Relaxed structures from a DFT study of Bi on Si's site in SiO2 (P3221)

They can include metastable forms and reference structures, such as a clean host or a free molecule. Learned potentials proposed many of the starting structures, and made any amorphous part.

A periodic cell (BiO96Si47, net moment 1 μB), relaxed in HSE06:
144
Lattice="-12.2981 4.2602 0 -2.4596 -12.7805 0 7.3788 4.2602 10.8321" pbc="T T T"
Si -8.443 -6.289 0.025
Si -11.023 -2.05 0.003
Si -6.102 -1.981 -0.001
Si -1.196 -2.008 0.029
Si -8.556 2.269 0
Bi -13.552 -6.015 0.089
O -6.979 -6.002 0.626
O -2.175 -6.012 0.595
O -11.594 -5.873 0.565
O -12.026 2.467 0.64
O -7.093 2.499 0.631
O -4.557 -10.311 0.668
O -4.653 -1.787 0.673
O -9.604 -1.737 0.696
O -12.042 -2.588 1.136
O -7.123 -2.483 1.136
O -4.606 1.833 1.139
O -4.573 -6.752 1.19
O -2.195 -2.464 1.214
O -9.555 1.76 1.16
O -9.341 -6.837 1.26
O -2.276 -11.39 1.56
Si -1.196 -6.552 1.759
Si -10.82 -6.52 1.822
Si -6.036 -6.531 1.822
Si -3.671 -2.308 1.841
Si -8.555 -2.224 1.819
Si -11.015 1.991 1.797
Si -6.069 2.026 1.78
Si -3.751 -10.867 1.964
O -11.585 -7.843 2.336
O -1.763 -7.957 2.356
O -6.57 -7.922 2.429
O -4.152 -3.723 2.444
O 0.775 -3.653 2.448
O -6.552 0.634 2.428
O -9.033 -3.614 2.473
O -2.031 0.626 2.535
O -1.079 -5.458 2.94
O 1.338 -1.124 2.929
O -6.016 3.142 2.941
O -3.645 -9.669 3.045
O -6.008 -5.449 3.017
O -8.445 -1.097 2.968
O -10.784 -5.475 3.053
O -3.692 -1.264 3.075
Si -10.038 4.314 3.517
Si -7.509 -8.53 3.594
Si -2.649 -8.528 3.597
Si -5.075 -4.296 3.642
Si -0.152 -4.307 3.593
Si -7.477 0.025 3.603
Si -9.903 -4.27 3.656
Si -2.805 -0.098 3.733
O -3.516 -7.341 4.232
O 1.35 1.171 4.226
O -8.418 -7.382 4.259
O -10.864 -3.16 4.306
O -1.089 -3.179 4.253
O -5.995 -3.136 4.267
O -8.377 1.185 4.262
O -3.729 0.992 4.459
O -9.068 3.708 4.642
O -1.668 -9.12 4.731
O 0.79 -4.926 4.745
O -6.534 -0.624 4.735
O -4.103 3.588 4.721
O -8.931 -4.856 4.799
O -4.158 -4.895 4.827
O -1.737 -0.691 4.78
Si -8.509 2.38 5.335
Si -8.49 -6.271 5.425
Si -3.615 -6.279 5.442
Si 1.322 -6.277 5.436
Si -1.158 -2.055 5.408
Si -6.05 -2 5.412
Si 1.296 2.278 5.393
Si -3.671 2.237 5.479
O -7.063 2.81 5.917
O 0.298 -1.763 6.024
O 2.748 2.51 6.046
O -7.042 -6.078 6.089
O -2.171 -6.015 6.099
O -4.6 -1.793 6.085
O -9.552 -1.722 6.127
O -2.2 2.436 6.093
O 2.791 -2.361 6.514
O 0.286 1.788 6.549
O -4.609 -6.877 6.565
O 0.294 -6.784 6.567
O -2.132 -2.566 6.582
O -7.081 -2.453 6.563
O -7.082 6.043 6.554
O -4.694 1.897 6.672
Si -6.202 2.187 7.126
Si -6.051 -6.614 7.237
Si -1.14 -6.509 7.236
Si -3.583 -2.311 7.229
Si 1.335 -2.2 7.18
Si -1.154 1.986 7.238
Si 3.765 2.031 7.203
Si -8.511 -2.226 7.254
O -6.975 0.826 7.49
O -4.078 -3.71 7.848
O 0.862 -3.595 7.839
O -1.671 -7.876 7.894
O -9.011 -3.611 7.9
O -1.614 0.595 7.905
O 3.256 0.663 7.878
O -4.182 4.815 7.886
O 1.374 -1.083 8.344
O 3.844 3.166 8.346
O -5.928 -5.511 8.392
O -0.998 -5.378 8.375
O 3.886 -5.385 8.445
O -3.482 -1.185 8.382
O -1.076 3.126 8.379
O -6.156 3.16 8.408
Si -7.615 0.225 8.833
Si 2.327 -8.506 9.028
Si -5.057 -4.299 8.991
Si -0.053 -4.239 9.004
Si 2.295 0.05 9.019
Si -0.159 4.277 9.035
Si -2.556 -0.049 9.052
Si -5.141 4.236 9.052
O -6.075 -3.159 9.466
O 3.69 -3.018 9.594
O 1.349 1.194 9.64
O 1.399 -7.365 9.679
O -0.999 -3.13 9.683
O -3.48 1.105 9.681
O -6.05 5.388 9.709
O -1.109 5.414 9.665
O -6.341 -0.03 9.792
O 0.907 -4.852 10.149
O -4.157 -4.859 10.213
O -1.634 -0.667 10.222
O 3.191 -0.554 10.221
O -4.218 3.567 10.189
O 5.681 3.628 10.2
O 0.772 3.674 10.207
Si 1.358 -6.238 10.829
Si 3.727 -1.952 10.812

A periodic cell (BiO96Si47, charge -1), relaxed in HSE06:
144
Lattice="-12.2981 4.2602 0 -2.4596 -12.7805 0 7.3788 4.2602 10.8321" pbc="T T T"
Si -6.099 -1.963 0.019
Si -6.043 -10.583 0.054
Si -8.398 -6.349 0.12
O -11.338 -6.712 0.431
O -2.152 -6.099 0.414
O -6.868 -6.058 0.556
O -7.144 2.562 0.618
O -9.547 -1.74 0.678
O -4.642 -1.741 0.658
O -11.979 2.542 0.66
O -4.655 -10.47 0.811
O -4.497 -6.792 1.146
O -12.035 -2.474 1.1
O -2.155 -2.433 1.102
O -9.543 1.694 1.137
O -4.709 1.704 1.093
O -7.095 -2.506 1.167
O -2.017 -10.956 1.389
O -9.062 -6.823 1.517
Si -1.223 -6.482 1.679
Si -10.662 -6.798 1.834
Si -5.95 -6.538 1.797
Si -8.544 -2.263 1.828
Si -3.591 -2.214 1.785
Si -10.968 2.023 1.8
Si -6.128 2.034 1.756
Si -3.51 -10.793 1.902
O -1.712 -7.84 2.396
O 0.769 -3.604 2.441
O -6.689 0.682 2.42
O -6.47 -7.888 2.507
O -9.093 -3.635 2.453
O -4.067 -3.594 2.457
O -1.521 0.613 2.628
O -8.715 4.707 2.682
O -10.924 -5.501 2.799
O -1.205 -5.292 2.768
O -5.901 -5.384 2.929
O -3.501 -1.095 2.937
O -5.942 3.142 2.909
O -3.595 -9.596 3.013
O -8.449 -1.156 2.99
O 1.471 -1.127 2.954
Si -10.071 -4.354 3.52
Si -0.217 -4.264 3.525
Si -7.465 -8.533 3.603
Si -2.6 -8.487 3.593
Si -5.003 -4.231 3.602
Si -7.531 0.011 3.611
Si -2.567 -0.004 3.666
Si -9.886 4.228 3.667
O -11.137 -3.298 4.122
O 1.478 1.153 4.224
O -8.423 -7.424 4.262
O -3.472 -7.329 4.291
O -5.956 -3.108 4.253
O -1.096 -3.132 4.251
O -8.495 1.095 4.308
O -3.546 1.109 4.293
O 0.662 -5.031 4.631
O -1.624 -9.13 4.711
O -9.15 -4.947 4.708
O -6.506 -0.587 4.705
O -4.07 -4.836 4.77
O -4.142 3.586 4.8
O -1.731 -0.671 4.872
O -9.133 3.58 4.936
Si 1.198 -6.412 5.254
Si -8.552 -6.28 5.38
Si -3.588 -6.215 5.446
Si -6.042 -1.969 5.398
Si 1.329 2.268 5.374
Si -1.166 -2.055 5.451
Si -8.578 2.189 5.491
Si -3.649 2.206 5.465
O -9.576 -2.005 5.719
O -7.106 -5.976 6.012
O -2.157 -5.982 6.143
O -4.607 -1.77 6.102
O 0.287 -1.8 6.086
O -7.119 2.413 6.117
O 2.754 2.515 6.08
O -2.215 2.423 6.162
O 0.291 -6.809 6.527
O -7.121 -2.395 6.509
O 0.284 1.762 6.5
O -7.081 5.99 6.548
O -4.647 -6.704 6.553
O -2.152 -2.593 6.6
O 2.71 -2.577 6.629
O -4.67 1.688 6.606
Si -8.63 -2.16 7.016
Si -6.106 -6.455 7.189
Si -1.124 -6.54 7.249
Si -3.6 -2.313 7.248
Si 3.785 2.028 7.218
Si 1.282 -2.238 7.28
Si -6.107 1.955 7.284
Si -1.126 1.955 7.251
O 3.481 -5.042 7.815
O -4.141 4.924 7.816
O -1.653 -7.928 7.868
O 3.256 -7.724 7.86
O -4.106 -3.695 7.871
O 3.271 0.682 7.932
O 0.737 -3.577 7.97
O -6.638 0.634 8.033
O -1.55 0.57 7.965
O -6.085 -5.335 8.328
O 3.918 3.19 8.32
O -0.976 -5.476 8.446
O -3.462 -1.174 8.392
O 1.366 -1.044 8.36
O -1.034 3.087 8.396
O -5.995 3.153 8.356
Si 4.318 -4.12 8.849
Si 2.379 -8.454 8.989
Si -5.159 -4.187 9.017
Si -5.031 4.269 8.986
Si -0.14 4.262 9.034
Si -0.103 -4.308 9.126
Si -2.499 -0.093 9.094
Si 2.283 0.081 9.054
O 3.539 -2.767 9.335
O -6.067 -2.978 9.487
O 1.325 1.239 9.635
O -1.089 5.407 9.63
O 1.398 -7.398 9.688
O -3.455 1.039 9.739
O -5.936 5.388 9.696
O -1.085 -3.253 9.837
O -4.057 3.59 10.08
O 5.792 3.658 10.1
O -4.299 -4.943 10.16
O 0.903 -4.907 10.237
O 4.59 -4.928 10.153
O 0.761 3.693 10.246
O -1.612 -0.744 10.274
O 3.147 -0.471 10.306
Si 3.7 -1.937 10.714
Bi -5.798 -1.388 10.811
Si -3.585 2.241 10.81
Si 6.271 2.298 10.801
Si -1.212 6.524 10.794

A periodic cell (BiO96Si47, charge +1), relaxed in HSE06:
144
Lattice="-12.2981 4.2602 0 -2.4596 -12.7805 0 7.3788 4.2602 10.8321" pbc="T T T"
Si -8.452 -6.276 0.017
Bi -13.419 -6.185 0.001
Si -11.008 -2.035 0.007
Si -8.548 2.262 0.006
O -4.569 -10.299 0.62
O -6.998 -5.998 0.633
O -2.174 -6.022 0.588
O -11.614 -5.821 0.634
O -4.64 -1.777 0.642
O -12.015 2.507 0.637
O -7.093 2.512 0.638
O -9.57 -1.766 0.671
O -12.03 -2.545 1.147
O -7.097 -2.501 1.135
O -4.604 1.825 1.142
O -9.372 -6.821 1.246
O -4.584 -6.746 1.184
O -2.183 -2.482 1.163
O -9.557 1.761 1.156
O -2.204 -11.18 1.455
Si -6.041 -6.512 1.827
Si -1.191 -6.535 1.764
Si -3.647 -2.282 1.807
Si -8.532 -2.245 1.809
Si -11.017 1.995 1.795
Si -6.067 2.026 1.787
Si -3.743 -10.782 1.912
Si -10.803 -6.529 1.898
O -1.711 -7.952 2.367
O -6.571 -7.899 2.449
O -11.597 -7.844 2.355
O 0.753 -3.641 2.438
O -6.561 0.639 2.433
O -4.138 -3.672 2.455
O -9.03 -3.628 2.47
O -1.846 0.634 2.499
O -1.106 -5.432 2.939
O 1.353 -1.125 2.935
O -6.011 3.148 2.943
O -3.639 -9.62 3.007
O -6 -5.412 3.002
O -3.622 -1.189 2.997
O -8.434 -1.119 2.959
O -10.785 -5.464 3.09
Si -7.522 -8.512 3.601
Si -2.624 -8.503 3.59
Si -5.069 -4.262 3.636
Si -0.174 -4.286 3.592
Si -7.492 0.02 3.597
Si -10.021 4.286 3.564
Si -9.896 -4.245 3.675
Si -2.721 -0.047 3.672
O -8.46 -7.364 4.234
O -3.492 -7.305 4.196
O -8.424 1.163 4.243
O 1.356 1.155 4.238
O -1.103 -3.151 4.256
O -10.869 -3.136 4.301
O -5.998 -3.11 4.268
O -3.646 1.081 4.341
O -1.688 -9.137 4.735
O 0.77 -4.906 4.742
O -9.039 3.68 4.679
O -4.159 -4.868 4.825
O -8.934 -4.836 4.821
O -1.717 -0.653 4.771
O -6.554 -0.601 4.755
O -4.143 3.624 4.761
Si -8.506 -6.269 5.419
Si -3.601 -6.257 5.414
Si 1.305 -6.254 5.431
Si -6.064 -1.981 5.416
Si -1.152 -2.019 5.404
Si -8.523 2.318 5.362
Si -3.656 2.253 5.449
Si 1.283 2.268 5.406
O 0.308 -1.746 6.022
O -7.075 2.632 5.995
O -7.046 -6.104 6.063
O -2.165 -5.998 6.087
O -4.614 -1.772 6.093
O -9.559 -1.7 6.11
O -2.194 2.469 6.08
O 2.736 2.504 6.052
O -4.593 -6.886 6.523
O 2.776 -2.425 6.535
O -7.09 6.035 6.549
O 0.294 -6.765 6.574
O -2.129 -2.502 6.594
O -7.089 -2.443 6.576
O -4.661 1.809 6.628
O 0.272 1.771 6.557
Si -6.04 -6.658 7.182
Si -1.151 -6.509 7.232
Si -3.586 -2.283 7.223
Si -8.539 -2.238 7.232
Si 1.318 -2.215 7.19
Si -1.171 1.994 7.234
Si 3.757 2.014 7.201
Si -6.139 2.083 7.182
O -6.767 0.695 7.721
O -4.068 -3.699 7.836
O 0.814 -3.604 7.834
O -4.145 4.775 7.848
O -1.681 -7.884 7.875
O -9.04 -3.624 7.868
O -1.672 0.606 7.891
O 3.251 0.638 7.863
O -5.91 -5.552 8.35
O -1.042 -5.386 8.385
O -3.537 -1.195 8.426
O 1.373 -1.104 8.358
O -6.089 3.121 8.411
O -1.088 3.124 8.384
O 3.836 3.138 8.355
O 3.849 -5.419 8.454
Si -5.015 -4.376 8.934
Si -7.677 0.163 8.922
Si 2.314 -8.52 9.013
Si -0.094 -4.244 9.003
Si 2.289 0.047 9.015
Si -5.096 4.228 9.035
Si -0.162 4.275 9.027
Si -2.587 -0.037 9.052
O -6.132 -3.246 9.393
O 3.68 -2.984 9.577
O 1.343 1.199 9.619
O 1.386 -7.38 9.668
O -1.031 -3.129 9.689
O -3.538 1.088 9.697
O -5.995 5.399 9.671
O -1.101 5.433 9.652
O 0.874 -4.859 10.14
O -4.171 -4.853 10.217
O -1.66 -0.659 10.218
O 3.187 -0.535 10.228
O -6.653 -0.199 10.176
O -4.167 3.592 10.186
O 5.705 3.637 10.173
O 0.76 3.676 10.207
Si 1.33 -6.246 10.806
Si 3.72 -1.93 10.82
Si 1.283 2.279 10.817
Si 6.205 2.255 10.83

A periodic cell (BiO96Si47, net moment 1 μB), relaxed in HSE06:
144
Lattice="-12.2981 4.2602 0 -2.4596 -12.7805 0 7.3788 4.2602 10.8321" pbc="T T T"
Si -8.436 -6.299 0.018
Si -1.188 -2.018 0.021
Bi -13.546 -6.026 0.08
O -6.972 -6.012 0.619
O -2.168 -6.022 0.588
O -11.588 -5.882 0.558
O -12.018 2.457 0.633
O -7.086 2.489 0.623
O -4.549 -10.321 0.66
O -4.645 -1.797 0.665
O -9.596 -1.748 0.688
O -12.035 -2.598 1.129
O -7.115 -2.493 1.129
O -4.598 1.823 1.131
O -4.565 -6.762 1.183
O -2.188 -2.475 1.206
O -9.547 1.75 1.153
O -9.335 -6.847 1.252
O -2.267 -11.399 1.554
Si -1.189 -6.563 1.752
Si -10.813 -6.53 1.815
Si -6.029 -6.541 1.815
Si -3.663 -2.318 1.834
Si -8.547 -2.235 1.811
Si -11.007 1.981 1.79
Si -6.061 2.016 1.772
Si -3.743 -10.877 1.957
O -1.755 -7.967 2.348
O -11.578 -7.853 2.328
O -6.562 -7.932 2.422
O -4.145 -3.733 2.436
O -11.515 0.597 2.44
O -6.545 0.623 2.42
O -9.025 -3.624 2.465
O -2.023 0.616 2.527
O -1.072 -5.468 2.932
O 1.346 -1.135 2.922
O -6.008 3.132 2.934
O -3.638 -9.679 3.038
O -10.777 -5.485 3.046
O -6 -5.459 3.009
O -8.438 -1.107 2.96
O -3.684 -1.274 3.067
Si -10.03 4.304 3.51
Si -7.501 -8.541 3.586
Si -2.641 -8.538 3.59
Si -9.895 -4.281 3.649
Si -5.067 -4.307 3.634
Si -0.144 -4.318 3.585
Si -7.47 0.015 3.595
Si -2.797 -0.108 3.725
O -3.508 -7.351 4.224
O -1.081 -3.189 4.245
O 1.358 1.161 4.219
O -8.41 -7.392 4.251
O -10.856 -3.17 4.299
O -5.988 -3.147 4.26
O -8.37 1.174 4.255
O -3.721 0.981 4.451
O -9.06 3.698 4.634
O -1.66 -9.13 4.724
O 0.798 -4.937 4.737
O -6.526 -0.634 4.727
O -4.096 3.577 4.713
O -8.923 -4.866 4.791
O -4.15 -4.905 4.82
O -1.729 -0.702 4.772
Si -8.501 2.37 5.328
Si -8.482 -6.281 5.417
Si -3.607 -6.289 5.435
Si 1.33 -6.287 5.429
Si -1.15 -2.065 5.401
Si -6.042 -2.01 5.405
Si 1.304 2.268 5.386
Si -3.663 2.226 5.471
O -7.055 2.8 5.909
O 0.306 -1.773 6.017
O 2.756 2.5 6.039
O -7.034 -6.088 6.081
O -2.163 -6.025 6.091
O -4.592 -1.803 6.077
O -9.544 -1.732 6.12
O -2.192 2.426 6.086
O 2.799 -2.371 6.506
O 0.294 1.778 6.542
O -7.074 6.033 6.547
O -4.601 -6.887 6.558
O 0.302 -6.794 6.56
O -2.124 -2.576 6.575
O -7.073 -2.462 6.556
O -4.686 1.886 6.664
Si -6.194 2.177 7.118
Si -6.043 -6.625 7.229
Si -1.132 -6.519 7.229
Si -3.575 -2.321 7.222
Si -8.503 -2.236 7.247
Si 1.343 -2.21 7.173
Si -1.147 1.976 7.231
Si 3.773 2.022 7.195
O -6.967 0.816 7.483
O -4.07 -3.721 7.84
O 0.87 -3.605 7.832
O -1.663 -7.886 7.887
O -9.004 -3.62 7.893
O -1.607 0.585 7.898
O 3.264 0.653 7.871
O -4.174 4.804 7.878
O 1.382 -1.093 8.336
O 3.852 3.156 8.338
O -5.92 -5.522 8.385
O -0.991 -5.388 8.368
O 3.894 -5.395 8.437
O -3.474 -1.196 8.375
O -6.148 3.15 8.401
O -1.068 3.116 8.372
Si -7.608 0.215 8.825
Si 2.335 -8.516 9.021
Si -5.049 -4.309 8.983
Si -0.045 -4.249 8.997
Si -2.548 -0.059 9.044
Si 2.303 0.04 9.012
Si -5.133 4.226 9.044
Si -0.152 4.267 9.027
O -6.067 -3.169 9.458
O 3.697 -3.027 9.586
O 1.356 1.184 9.632
O 1.407 -7.375 9.672
O -0.992 -3.14 9.676
O -3.473 1.094 9.673
O -6.042 5.378 9.701
O -1.101 5.404 9.658
O -6.335 -0.039 9.786
O 0.915 -4.862 10.142
O -4.149 -4.869 10.205
O -1.626 -0.676 10.215
O 3.198 -0.563 10.214
O -4.211 3.557 10.182
O 5.689 3.618 10.193
O 0.779 3.664 10.2
Si 1.366 -6.248 10.821
Si 3.734 -1.962 10.804
Si -3.637 2.2 10.827
Si 1.285 2.269 10.824
Si -1.169 6.519 10.825
